Relaxed structures from a DFT study of Se on Si's site at the single Shockley stacking fault (4,2) on (0001) in SiC (P63mc)

They can include metastable forms and reference structures, such as a clean host or a free molecule. Learned potentials proposed many of the starting structures, and made any amorphous part.

A guest at one site (C144SeSi143), relaxed in r2SCAN:
288
Lattice="9.2357 -5.3322 0 0 10.6644 0 -1.5393 -0.8887 30.214" pbc="T T T"
Si 4.617 -2.667 0.001
Si 7.696 -2.667 0.001
Si -0.001 0 0.001
Si 3.078 0 0.001
Si 6.157 0 0.001
Si 1.539 2.666 0.001
Si 4.617 2.666 0.001
Si 7.696 2.666 0.001
Si -0.001 5.332 0.001
Si 3.078 5.332 0.001
Si 6.157 5.332 0.001
Si 1.539 7.998 0.001
C 4.619 -2.666 1.894
C 7.697 -2.666 1.894
C 0.001 0 1.894
C 3.079 0 1.894
C 6.158 0 1.894
C 1.54 2.666 1.894
C 4.619 2.666 1.894
C 7.697 2.666 1.894
C 0.001 5.332 1.894
C 3.079 5.332 1.894
C 6.158 5.332 1.894
C 1.54 7.998 1.894
Si 6.158 -3.555 2.52
Si 1.54 -0.889 2.52
Si 4.619 -0.889 2.52
Si 7.697 -0.888 2.52
Si 0.001 1.778 2.52
Si 3.079 1.778 2.52
Si 6.158 1.778 2.52
Si 1.54 4.444 2.52
Si 4.619 4.444 2.52
Si 7.697 4.444 2.52
Si 0.001 7.11 2.52
Si 3.08 7.11 2.52
C 6.159 -3.554 4.407
C 1.541 -0.888 4.408
C 4.62 -0.888 4.407
C 7.699 -0.888 4.408
C 0.002 1.778 4.408
C 3.081 1.778 4.407
C 6.159 1.778 4.408
C 1.541 4.444 4.407
C 4.62 4.444 4.408
C 7.699 4.444 4.408
C 0.002 7.11 4.407
C 3.081 7.11 4.408
Si 7.699 -4.443 5.035
Si 3.081 -1.777 5.035
Si 6.16 -1.777 5.035
Si 1.542 0.89 5.035
Si 4.62 0.889 5.034
Si 7.699 0.89 5.035
Si 0.002 3.556 5.035
Si 3.081 3.556 5.034
Si 6.16 3.556 5.035
Si 1.542 6.222 5.035
Si 4.62 6.222 5.035
Si 0.002 8.888 5.035
C 7.7 -4.442 6.923
C 3.082 -1.776 6.923
C 6.161 -1.776 6.922
C 1.543 0.89 6.923
C 4.622 0.89 6.922
C 7.7 0.89 6.923
C 0.003 3.556 6.923
C 3.082 3.556 6.922
C 6.161 3.556 6.923
C 1.543 6.223 6.922
C 4.622 6.222 6.923
C 0.003 8.889 6.923
Si 4.622 -2.665 7.554
Si 7.7 -2.665 7.555
Si 0.004 0.001 7.554
Si 3.083 0.002 7.554
Si 6.161 0.001 7.555
Si 1.543 2.668 7.554
Si 4.621 2.667 7.554
Si 7.701 2.668 7.555
Si 0.004 5.334 7.555
Si 3.082 5.334 7.555
Si 6.161 5.334 7.555
Si 1.543 8 7.555
C 4.625 -2.664 9.447
C 7.702 -2.664 9.449
C 0.006 0.002 9.45
C 3.085 0.002 9.448
C 6.163 0.002 9.448
C 1.545 2.669 9.448
C 4.621 2.667 9.446
C 0.006 5.336 9.448
C 3.084 5.335 9.448
C 1.544 8.001 9.449
C 7.702 2.669 9.45
C 6.163 5.334 9.45
Si 7.702 -4.441 10.072
Si 3.086 -1.777 10.07
Si 6.163 -1.775 10.075
Si 1.546 0.892 10.068
Si 4.624 0.891 10.074
Si 7.701 0.89 10.075
Si 0.005 3.559 10.07
Si 3.084 3.558 10.074
Si 6.158 3.554 10.071
Si 1.545 6.223 10.075
Si 4.623 6.223 10.075
Si 0.006 8.889 10.072
C 7.703 -4.442 11.971
C 3.089 -1.78 11.959
C 6.163 -1.777 11.962
C 1.547 0.893 11.964
C 4.622 0.89 11.96
C 7.701 0.891 11.962
C 0.004 3.563 11.96
C 3.082 3.557 11.96
C 6.152 3.551 11.96
C 1.543 6.225 11.961
C 4.623 6.223 11.962
C 0.005 8.891 11.972
Si 1.557 -0.886 12.549
Si 0.011 1.789 12.55
Si 6.155 -3.552 12.591
Si 4.626 -0.886 12.589
Si 7.698 -0.883 12.586
Si 3.089 1.783 12.59
Si 6.16 1.772 12.588
Si 1.546 4.448 12.589
Si 4.615 4.448 12.588
Si 7.684 4.436 12.553
Si 0.002 7.105 12.591
Si 3.084 7.107 12.586
C 6.159 -3.553 14.481
C 1.639 -0.919 14.464
C 4.63 -0.89 14.475
C 7.701 -0.885 14.473
C 3.091 1.784 14.477
C 6.154 1.765 14.475
C 0.022 1.873 14.467
C 4.605 4.447 14.475
C 7.583 4.38 14.467
C 1.544 4.453 14.475
C 0.003 7.112 14.481
C 3.084 7.111 14.473
Si 4.615 -2.659 15.104
Si 7.667 -2.639 15.12
Se -0.018 -0.016 15.068
Si 3.132 0.023 15.115
Si 6.16 -0.005 15.101
Si 7.683 2.614 15.118
Si 1.586 2.699 15.116
Si 4.627 2.672 15.104
Si 0.004 5.326 15.103
Si 3.075 5.335 15.101
Si 6.104 5.347 15.118
Si 1.549 7.959 15.119
C 4.614 -2.666 16.992
C 7.693 -2.663 16.995
C -0.004 0 17.018
C 3.084 0.001 16.994
C 6.156 -0.002 16.991
C 1.542 2.671 16.995
C 4.618 2.667 16.992
C 7.69 2.658 16.996
C -0.003 5.33 16.992
C 3.076 5.333 16.991
C 6.146 5.332 16.996
C 1.54 7.995 16.995
Si 7.656 -4.423 17.626
Si 3.079 -1.779 17.622
Si 6.148 -1.774 17.623
Si 1.571 0.908 17.624
Si 4.624 0.892 17.624
Si 7.692 0.877 17.627
Si -0.002 3.556 17.623
Si 3.084 3.559 17.623
Si 6.149 3.551 17.623
Si 1.537 6.213 17.623
Si 4.605 6.224 17.627
Si -0.003 8.844 17.625
C 7.691 -4.449 19.512
C 3.072 -1.78 19.516
C 6.15 -1.781 19.518
C 1.529 0.883 19.51
C 4.612 0.886 19.518
C 7.69 0.885 19.52
C -0.006 3.552 19.516
C 3.073 3.552 19.518
C 6.15 3.551 19.517
C 1.532 6.218 19.518
C 4.61 6.219 19.52
C -0.008 8.886 19.511
Si 4.612 -2.669 20.144
Si 7.691 -2.666 20.141
Si -0.007 -0.003 20.141
Si 3.075 -0.005 20.141
Si 6.151 -0.003 20.144
Si 1.532 2.666 20.141
Si 4.611 2.663 20.143
Si 7.686 2.662 20.142
Si -0.006 5.329 20.144
Si 3.072 5.329 20.144
Si 6.147 5.327 20.143
Si 1.536 7.994 20.141
C 4.613 -2.668 22.031
C 7.691 -2.67 22.028
C -0.005 -0.002 22.026
C 3.073 -0.002 22.028
C 6.152 -0.002 22.031
C 1.535 2.663 22.028
C 4.613 2.664 22.03
C 7.692 2.664 22.029
C -0.005 5.329 22.031
C 3.074 5.33 22.031
C 6.153 5.33 22.029
C 1.533 7.996 22.028
Si 6.152 -3.557 22.662
Si 1.535 -0.891 22.661
Si 4.613 -0.891 22.662
Si 7.692 -0.891 22.662
Si -0.005 1.775 22.661
Si 3.074 1.775 22.662
Si 6.153 1.775 22.662
Si 1.535 4.441 22.662
Si 4.613 4.441 22.663
Si 7.692 4.441 22.662
Si -0.005 7.107 22.662
Si 3.074 7.107 22.662
C 6.154 -3.556 24.555
C 1.536 -0.89 24.554
C 4.614 -0.89 24.555
C 7.693 -0.891 24.555
C -0.003 1.775 24.554
C 3.075 1.776 24.555
C 6.154 1.776 24.555
C 1.536 4.441 24.555
C 4.615 4.442 24.555
C 7.693 4.442 24.554
C -0.003 7.108 24.555
C 3.075 7.108 24.555
Si 4.614 -2.668 25.181
Si 7.693 -2.668 25.181
Si -0.003 -0.002 25.181
Si 3.075 -0.001 25.181
Si 6.154 -0.002 25.181
Si 1.536 2.664 25.181
Si 4.615 2.665 25.181
Si 7.693 2.665 25.181
Si -0.003 5.33 25.181
Si 3.075 5.331 25.181
Si 6.154 5.331 25.181
Si 1.536 7.997 25.181
C 4.616 -2.667 27.068
C 7.694 -2.667 27.068
C -0.002 -0.001 27.068
C 3.076 -0.001 27.068
C 6.155 -0.001 27.068
C 1.537 2.665 27.068
C 4.616 2.665 27.068
C 7.694 2.665 27.068
C -0.002 5.331 27.068
C 3.076 5.331 27.068
C 6.155 5.331 27.068
C 1.537 7.997 27.068
Si 7.695 -4.445 27.696
Si 3.077 -1.778 27.696
Si 6.155 -1.778 27.696
Si 1.537 0.888 27.696
Si 4.616 0.888 27.696
Si 7.694 0.888 27.696
Si -0.002 3.554 27.696
Si 3.077 3.554 27.696
Si 6.155 3.554 27.696
Si 1.537 6.22 27.696
Si 4.616 6.22 27.696
Si -0.002 8.886 27.696
C 7.696 -4.444 29.583
C 3.078 -1.778 29.583
C 6.156 -1.778 29.583
C 1.539 0.888 29.583
C 4.617 0.888 29.583
C 7.696 0.888 29.583
C -0.001 3.554 29.583
C 3.078 3.554 29.583
C 6.156 3.554 29.583
C 1.539 6.22 29.583
C 4.617 6.22 29.583
C -0.001 8.887 29.583

A guest at one site (C144SeSi143), relaxed in r2SCAN:
288
Lattice="9.2357 -5.3322 0 0 10.6644 0 -1.5393 -0.8887 30.214" pbc="T T T"
Si 4.618 -2.666 0.002
Si 7.697 -2.667 0.002
Si 0 0 0.002
Si 3.078 0 0.003
Si 6.157 0 0.002
Si 1.539 2.666 0.003
Si 4.618 2.666 0.003
Si 7.696 2.666 0.002
Si 0 5.332 0.002
Si 3.078 5.332 0.002
Si 6.157 5.332 0.002
Si 1.539 7.998 0.002
C 4.618 -2.666 1.896
C 7.697 -2.667 1.896
C 0 0 1.897
C 3.078 0 1.897
C 6.157 0 1.897
C 1.54 2.666 1.897
C 4.617 2.666 1.897
C 7.696 2.665 1.896
C 0.001 5.332 1.896
C 3.078 5.332 1.897
C 6.156 5.332 1.896
C 1.539 7.999 1.896
Si 6.157 -3.555 2.52
Si 1.539 -0.888 2.523
Si 4.618 -0.888 2.523
Si 7.697 -0.889 2.522
Si 0 1.777 2.523
Si 3.079 1.777 2.524
Si 6.157 1.777 2.523
Si 1.54 4.443 2.523
Si 4.617 4.443 2.523
Si 7.695 4.443 2.522
Si 0 7.109 2.52
Si 3.079 7.11 2.522
C 6.157 -3.555 4.407
C 1.539 -0.888 4.412
C 4.618 -0.888 4.412
C 7.698 -0.89 4.41
C 0.001 1.776 4.412
C 3.079 1.777 4.415
C 6.156 1.776 4.412
C 1.54 4.443 4.412
C 4.617 4.443 4.412
C 7.695 4.442 4.41
C 0 7.109 4.407
C 3.079 7.111 4.41
Si 7.695 -4.444 5.036
Si 3.079 -1.775 5.039
Si 6.158 -1.779 5.036
Si 1.54 0.889 5.043
Si 4.618 0.889 5.043
Si 7.698 0.888 5.036
Si 0.002 3.553 5.039
Si 3.079 3.554 5.043
Si 6.155 3.553 5.039
Si 1.539 6.222 5.036
Si 4.618 6.222 5.036
Si -0.001 8.886 5.036
C 7.694 -4.445 6.922
C 3.079 -1.774 6.928
C 6.159 -1.779 6.922
C 1.539 0.888 6.935
C 4.618 0.888 6.936
C 7.699 0.888 6.922
C 0.003 3.553 6.928
C 3.079 3.555 6.936
C 6.154 3.553 6.929
C 1.539 6.223 6.922
C 4.618 6.223 6.922
C -0.002 8.885 6.922
Si 4.618 -2.664 7.557
Si 7.698 -2.668 7.557
Si -0.006 -0.004 7.554
Si 3.079 0 7.57
Si 6.164 -0.004 7.554
Si 1.54 2.666 7.57
Si 4.617 2.665 7.57
Si 7.695 2.664 7.557
Si 0.002 5.331 7.557
Si 3.079 5.34 7.554
Si 6.155 5.331 7.557
Si 1.539 8 7.557
C 4.619 -2.661 9.449
C 7.701 -2.671 9.449
C -0.015 -0.009 9.443
C 6.173 -0.009 9.442
C 7.692 2.662 9.449
C 0.006 5.33 9.449
C 6.151 5.33 9.449
C 3.079 5.35 9.442
C 1.538 8.004 9.449
C 3.079 0.001 9.477
C 1.54 2.666 9.477
C 4.616 2.665 9.478
Si 7.686 -4.446 10.076
Si 3.079 -1.782 10.085
Si 6.164 -1.786 10.076
Si 1.516 0.875 10.071
Si 4.642 0.873 10.072
Si 7.707 0.886 10.076
Si -0.004 3.557 10.085
Si 3.078 3.583 10.072
Si 6.161 3.557 10.086
Si 1.536 6.231 10.076
Si 4.621 6.231 10.076
Si -0.007 8.879 10.076
C 7.667 -4.45 11.958
C 3.078 -1.777 11.973
C 6.177 -1.803 11.958
C 1.345 0.777 11.97
C 4.817 0.769 11.969
C 7.727 0.883 11.959
C 0 3.554 11.973
C 6.155 3.553 11.973
C 3.075 3.786 11.969
C 1.527 6.251 11.958
C 4.629 6.25 11.959
C -0.02 8.865 11.958
Se 3.078 1.777 12.357
Si 6.158 -3.556 12.585
Si 1.506 -0.941 12.609
Si 4.653 -0.942 12.609
Si 7.693 -0.888 12.589
Si -0.062 1.774 12.609
Si 6.218 1.772 12.609
Si 7.698 4.444 12.589
Si 1.51 4.5 12.609
Si 4.644 4.499 12.609
Si 0 7.111 12.585
Si 3.077 7.106 12.589
C 3.078 1.777 14.419
C 6.157 -3.555 14.478
C 1.532 -0.902 14.484
C 4.625 -0.903 14.484
C 7.695 -0.888 14.478
C -0.015 1.777 14.484
C 6.172 1.777 14.484
C 7.698 4.444 14.479
C 1.531 4.457 14.484
C 4.625 4.456 14.484
C 0 7.109 14.478
C 3.078 7.107 14.478
Si 4.618 -2.676 15.11
Si 7.689 -2.662 15.109
Si -0.003 -0.002 15.101
Si 3.079 -0.028 15.074
Si 6.16 -0.002 15.101
Si 1.515 2.68 15.074
Si 4.641 2.679 15.074
Si 7.704 2.67 15.11
Si -0.008 5.337 15.11
Si 3.078 5.335 15.101
Si 6.164 5.336 15.11
Si 1.539 7.989 15.109
C 4.618 -2.668 16.995
C 7.695 -2.666 16.994
C -0.001 -0.001 16.99
C 3.079 0.008 16.968
C 6.157 -0.001 16.99
C 1.547 2.662 16.968
C 4.61 2.661 16.968
C 7.698 2.666 16.994
C -0.001 5.333 16.995
C 3.078 5.333 16.99
C 6.158 5.333 16.995
C 1.539 7.996 16.994
Si 7.697 -4.444 17.625
Si 3.078 -1.776 17.614
Si 6.157 -1.777 17.625
Si 1.54 0.889 17.611
Si 4.617 0.889 17.612
Si 7.695 0.888 17.625
Si 0.001 3.554 17.614
Si 3.078 3.554 17.612
Si 6.155 3.554 17.614
Si 1.539 6.22 17.625
Si 4.617 6.22 17.625
Si 0 8.887 17.625
C 7.696 -4.444 19.517
C 3.078 -1.774 19.51
C 6.157 -1.777 19.517
C 1.54 0.889 19.508
C 4.617 0.889 19.508
C 7.696 0.888 19.517
C 0.003 3.553 19.51
C 3.078 3.553 19.508
C 6.154 3.553 19.51
C 1.54 6.221 19.517
C 4.617 6.221 19.517
C -0.001 8.887 19.517
Si 4.617 -2.665 20.139
Si 7.698 -2.667 20.139
Si 0.001 0 20.139
Si 3.078 0.001 20.137
Si 6.156 0 20.139
Si 1.541 2.665 20.137
Si 4.616 2.665 20.137
Si 7.695 2.666 20.139
Si 0.001 5.331 20.139
Si 3.078 5.331 20.139
Si 6.156 5.331 20.139
Si 1.54 7.999 20.139
C 4.617 -2.666 22.027
C 7.697 -2.666 22.027
C 0.001 0 22.027
C 3.078 0 22.025
C 6.156 0 22.027
C 1.54 2.666 22.025
C 4.617 2.666 22.025
C 7.696 2.666 22.027
C 0 5.331 22.027
C 3.078 5.331 22.027
C 6.157 5.331 22.027
C 1.54 7.998 22.027
Si 6.157 -3.555 22.658
Si 1.54 -0.889 22.659
Si 4.617 -0.889 22.659
Si 7.696 -0.889 22.659
Si 0 1.777 22.659
Si 3.078 1.777 22.659
Si 6.156 1.777 22.659
Si 1.539 4.443 22.659
Si 4.618 4.443 22.659
Si 7.697 4.444 22.659
Si 0 7.109 22.658
Si 3.078 7.109 22.659
C 6.157 -3.555 24.553
C 1.539 -0.889 24.553
C 4.617 -0.889 24.554
C 7.696 -0.889 24.554
C 0 1.777 24.553
C 3.078 1.777 24.553
C 6.157 1.777 24.554
C 1.539 4.443 24.554
C 4.618 4.443 24.554
C 7.697 4.443 24.554
C 0 7.109 24.553
C 3.078 7.109 24.554
Si 4.618 -2.666 25.179
Si 7.696 -2.666 25.179
Si 0 0 25.179
Si 3.078 0 25.179
Si 6.157 0 25.179
Si 1.539 2.666 25.179
Si 4.618 2.666 25.179
Si 7.696 2.666 25.179
Si 0 5.332 25.179
Si 3.078 5.332 25.179
Si 6.157 5.332 25.179
Si 1.539 7.998 25.179
C 4.618 -2.666 27.068
C 7.696 -2.666 27.068
C 0 0 27.068
C 3.078 0 27.068
C 6.157 0 27.068
C 1.539 2.666 27.068
C 4.618 2.666 27.068
C 7.696 2.666 27.068
C 0 5.332 27.068
C 3.078 5.332 27.068
C 6.157 5.332 27.068
C 1.539 7.998 27.068
Si 7.696 -4.444 27.695
Si 3.078 -1.778 27.695
Si 6.157 -1.778 27.695
Si 1.539 0.888 27.696
Si 4.618 0.888 27.696
Si 7.696 0.888 27.695
Si 0 3.554 27.695
Si 3.078 3.554 27.696
Si 6.157 3.555 27.695
Si 1.539 6.221 27.695
Si 4.618 6.221 27.695
Si 0 8.887 27.695
C 7.697 -4.444 29.584
C 3.078 -1.777 29.584
C 6.157 -1.778 29.584
C 1.539 0.888 29.584
C 4.617 0.888 29.584
C 7.696 0.888 29.584
C 0 3.554 29.584
C 3.078 3.554 29.584
C 6.157 3.555 29.584
C 1.539 6.221 29.584
C 4.618 6.221 29.584
C 0 8.887 29.584

A guest at one site (C144SeSi143), relaxed in r2SCAN:
288
Lattice="9.2357 -5.3322 0 0 10.6644 0 -1.5393 -0.8887 30.214" pbc="T T T"
Si 4.624 -2.671 0.005
Si 7.703 -2.67 0.004
Si 0.007 -0.004 0.005
Si 3.085 -0.004 0.005
Si 6.164 -0.004 0.005
Si 1.546 2.662 0.005
Si 4.625 2.662 0.005
Si 7.704 2.663 0.006
Si 0.007 5.328 0.005
Si 3.085 5.327 0.006
Si 6.164 5.328 0.005
Si 1.546 7.994 0.005
C 4.622 -2.669 1.897
C 7.701 -2.669 1.896
C 0.005 -0.003 1.896
C 3.083 -0.003 1.897
C 6.162 -0.003 1.897
C 1.544 2.663 1.896
C 4.622 2.663 1.897
C 7.701 2.663 1.897
C 0.005 5.329 1.896
C 3.083 5.329 1.897
C 6.162 5.329 1.896
C 1.544 7.995 1.897
Si 6.161 -3.558 2.522
Si 1.544 -0.891 2.522
Si 4.622 -0.892 2.522
Si 7.701 -0.892 2.522
Si 0.004 1.775 2.522
Si 3.083 1.775 2.522
Si 6.162 1.775 2.522
Si 1.543 4.441 2.522
Si 4.622 4.441 2.522
Si 7.701 4.441 2.522
Si 0.004 7.107 2.522
Si 3.083 7.107 2.522
C 6.16 -3.557 4.408
C 1.542 -0.891 4.408
C 4.62 -0.89 4.408
C 7.699 -0.891 4.408
C 0.002 1.776 4.408
C 3.081 1.776 4.408
C 6.16 1.776 4.408
C 1.542 4.442 4.408
C 4.62 4.442 4.408
C 7.699 4.442 4.408
C 0.002 7.108 4.408
C 3.081 7.108 4.408
Si 7.699 -4.445 5.035
Si 3.081 -1.779 5.035
Si 6.159 -1.779 5.035
Si 1.541 0.887 5.035
Si 4.62 0.887 5.035
Si 7.699 0.887 5.035
Si 0.002 3.553 5.035
Si 3.081 3.553 5.035
Si 6.159 3.553 5.035
Si 1.541 6.219 5.035
Si 4.62 6.219 5.035
Si 0.002 8.885 5.035
C 7.697 -4.444 6.921
C 3.079 -1.778 6.921
C 6.157 -1.778 6.921
C 1.54 0.888 6.921
C 4.618 0.888 6.921
C 7.697 0.888 6.921
C 0 3.554 6.921
C 3.079 3.554 6.921
C 6.157 3.554 6.921
C 1.539 6.22 6.921
C 4.618 6.22 6.921
C 0.001 8.886 6.921
Si 4.617 -2.666 7.553
Si 7.696 -2.667 7.553
Si 0 0 7.553
Si 3.079 0 7.553
Si 6.157 0 7.553
Si 1.539 2.665 7.553
Si 4.618 2.666 7.553
Si 7.697 2.666 7.553
Si 0 5.332 7.553
Si 3.078 5.332 7.553
Si 6.157 5.332 7.553
Si 1.539 7.998 7.553
C 4.615 -2.665 9.444
C 7.694 -2.665 9.444
C -0.002 0.001 9.445
C 3.077 0.001 9.446
C 6.155 0.001 9.444
C 1.536 2.666 9.444
C 4.616 2.667 9.445
C 7.695 2.668 9.444
C -0.002 5.333 9.445
C 3.076 5.332 9.444
C 6.155 5.333 9.444
C 1.538 7.999 9.446
Si 7.694 -4.443 10.07
Si 3.076 -1.776 10.072
Si 6.154 -1.776 10.069
Si 1.537 0.889 10.071
Si 4.616 0.89 10.071
Si 7.694 0.891 10.068
Si -0.003 3.555 10.07
Si 3.075 3.555 10.069
Si 6.155 3.556 10.07
Si 1.537 6.221 10.071
Si 4.615 6.222 10.069
Si -0.002 8.888 10.071
C 7.692 -4.442 11.956
C 3.074 -1.775 11.959
C 6.153 -1.775 11.954
C 1.535 0.89 11.957
C 4.614 0.891 11.958
C 7.693 0.894 11.953
C -0.005 3.556 11.956
C 3.072 3.555 11.953
C 6.153 3.558 11.956
C 1.535 6.222 11.958
C 4.613 6.223 11.954
C -0.003 8.889 11.957
Si 6.152 -3.552 12.581
Si 1.533 -0.886 12.588
Si 4.614 -0.887 12.585
Si 7.691 -0.882 12.578
Si -0.004 1.777 12.585
Si 3.074 1.779 12.584
Si 6.153 1.781 12.584
Si 1.534 4.444 12.584
Si 4.609 4.444 12.578
Si 7.694 4.447 12.585
Si -0.004 7.112 12.584
Si 3.075 7.111 12.585
C 6.151 -3.552 14.465
C 1.531 -0.884 14.479
C 4.614 -0.887 14.473
C 7.689 -0.875 14.459
C -0.006 1.78 14.473
C 3.072 1.778 14.473
C 6.151 1.783 14.472
C 1.531 4.445 14.472
C 4.602 4.443 14.459
C 7.691 4.447 14.473
C -0.004 7.114 14.473
C 3.075 7.112 14.472
Si 4.615 -2.665 15.1
Si 7.691 -2.649 15.082
Si -0.011 0.006 15.109
Si 3.075 0 15.098
Si 6.152 0.006 15.097
Si 1.532 2.668 15.097
Si 4.61 2.671 15.097
Si 7.69 2.671 15.097
Si -0.008 5.336 15.097
Si 3.07 5.333 15.097
Si 6.139 5.328 15.082
Si 1.538 8.001 15.098
C 7.691 -2.631 16.947
C 6.124 5.319 16.947
C 4.616 -2.665 16.99
C -0.025 0.014 17.023
C 3.077 0 16.988
C 6.149 0.009 16.985
C 1.535 2.668 16.989
C 4.609 2.669 16.987
C 7.692 2.669 16.989
C -0.007 5.338 16.987
C 3.067 5.334 16.985
C 1.539 7.999 16.987
Si 7.609 -4.393 17.591
Si 3.079 -1.778 17.616
Si 6.153 -1.772 17.623
Si 1.54 0.892 17.596
Si 4.615 0.896 17.618
Si 7.689 0.891 17.616
Si -0.012 3.555 17.607
Si 3.072 3.56 17.616
Si 6.151 3.564 17.607
Si 1.531 6.219 17.618
Si 4.611 6.221 17.623
Si -0.003 8.884 17.596
C 7.314 -4.223 19.343
C 3.079 -1.778 19.517
C 6.118 -1.703 19.519
C 1.66 0.912 19.505
C 4.626 0.913 19.516
C 7.692 0.895 19.514
C -0.015 3.55 19.508
C 3.071 3.555 19.514
C 6.154 3.57 19.508
C 1.522 6.201 19.516
C 4.533 6.217 19.519
C 0.04 8.769 19.505
Si 4.619 -2.667 20.132
Si 7.633 -2.625 20.108
Si 6.147 0.034 20.144
Si 1.535 2.693 20.145
Si 4.614 2.678 20.138
Si 7.671 2.656 20.145
Si -0.012 5.329 20.138
Si 3.044 5.323 20.144
Si 6.09 5.366 20.108
Se 0.044 -0.027 20.176
Si 3.137 -0.015 20.155
Si 1.582 7.955 20.155
C 4.628 -2.672 22.03
C 7.703 -2.675 22.017
C 3.102 -0.009 22.041
C 6.168 0.003 22.036
C 1.546 2.66 22.031
C 4.625 2.664 22.03
C 7.705 2.663 22.031
C 0.005 5.327 22.03
C 3.082 5.321 22.036
C 6.168 5.33 22.017
C 1.559 7.982 22.041
C 0.061 -0.035 22.165
Si 6.168 -3.561 22.658
Si 1.601 -0.924 22.708
Si 4.641 -0.897 22.67
Si 7.704 -0.895 22.66
Si 0.008 1.797 22.678
Si 3.092 1.772 22.666
Si 6.162 1.773 22.668
Si 1.545 4.441 22.668
Si 4.627 4.44 22.66
Si 7.684 4.426 22.678
Si 0.011 7.101 22.666
Si 3.097 7.094 22.67
C 6.168 -3.561 24.556
C 1.569 -0.906 24.586
C 4.633 -0.896 24.563
C 7.707 -0.895 24.557
C 0.009 1.772 24.564
C 3.088 1.77 24.561
C 6.167 1.773 24.561
C 1.548 4.437 24.561
C 4.629 4.437 24.557
C 7.705 4.438 24.564
C 0.011 7.105 24.561
C 3.093 7.099 24.563
Si 4.63 -2.674 25.187
Si 7.703 -2.671 25.187
Si 0.016 -0.01 25.185
Si 3.099 -0.007 25.197
Si 6.17 -0.006 25.185
Si 1.551 2.661 25.188
Si 4.628 2.662 25.186
Si 7.706 2.658 25.188
Si 0.009 5.325 25.186
Si 3.09 5.324 25.186
Si 6.164 5.329 25.187
Si 1.555 7.983 25.197
C 4.627 -2.672 27.073
C 7.705 -2.671 27.073
C 0.01 -0.006 27.072
C 3.091 -0.004 27.08
C 6.167 -0.005 27.073
C 1.548 2.66 27.074
C 4.627 2.661 27.073
C 7.706 2.661 27.074
C 0.009 5.326 27.073
C 3.087 5.325 27.073
C 6.166 5.328 27.073
C 1.549 7.989 27.08
Si 7.705 -4.449 27.7
Si 3.088 -1.783 27.703
Si 6.166 -1.782 27.701
Si 1.549 0.883 27.702
Si 4.629 0.885 27.703
Si 7.706 0.883 27.701
Si 0.008 3.549 27.7
Si 3.087 3.549 27.701
Si 6.166 3.55 27.7
Si 1.548 6.213 27.703
Si 4.626 6.216 27.701
Si 0.009 8.881 27.702
C 7.703 -4.448 29.586
C 3.086 -1.782 29.588
C 6.164 -1.781 29.587
C 1.546 0.884 29.587
C 4.626 0.885 29.588
C 7.704 0.885 29.587
C 0.007 3.55 29.586
C 3.085 3.55 29.587
C 6.164 3.551 29.586
C 1.546 6.215 29.588
C 4.625 6.216 29.587
C 0.007 8.883 29.587
